Relaxed structures from a DFT study of perovskite SrSnO3; (111) film at 0% biaxial strain

They can include metastable forms, forms that only their symmetry keeps from distorting, and reference structures, such as a clean host or a free molecule. Many lattices were held, and may come from another functional. Learned potentials proposed many of the starting structures, and made any amorphous part.

A crystal, started in the perovskite structure (SrSnO3), relaxed in PBEsol while clamped as a (111) film:
{"group": "P2_1/c", "cell": {"a": 8.075, "b": 5.719, "c": 5.735, "beta": 90.02}, "sites": [["O", "4e", 0.0393, 0.7138, 0.2145], ["O", "4e", 0.25, 0.0744, 0.0179], ["O", "4e", 0.4607, 0.7139, 0.2145], ["Sn", "2a", 0, 0, 0], ["Sn", "2b", 0.5, 0, 0], ["Sr", "4e", 0.25, 0.5071, 0.9675]]}

A crystal, started in the perovskite structure (SrSnO3), relaxed in r2SCAN+rVV10 while clamped as a (111) film:
{"group": "P2_1/c", "cell": {"a": 8.07, "b": 5.71, "c": 5.715, "beta": 90.02}, "sites": [["O", "4e", 0.0357, 0.7169, 0.2173], ["O", "4e", 0.25, 0.0679, 0.0133], ["O", "4e", 0.4643, 0.7169, 0.2173], ["Sn", "2a", 0, 0, 0], ["Sn", "2b", 0.5, 0, 0], ["Sr", "4e", 0.25, 0.5055, 0.9732]]}

A crystal, started in the perovskite structure (SrSnO3), relaxed in LDA while clamped as a (111) film:
{"group": "P2_1/c", "cell": {"a": 7.998, "b": 5.665, "c": 5.681, "beta": 90.03}, "sites": [["O", "4e", 0.0397, 0.7137, 0.2143], ["O", "4e", 0.25, 0.0751, 0.018], ["O", "4e", 0.4603, 0.7138, 0.2144], ["Sn", "2a", 0, 0, 0], ["Sn", "2b", 0.5, 0, 0], ["Sr", "4e", 0.25, 0.5074, 0.9667]]}
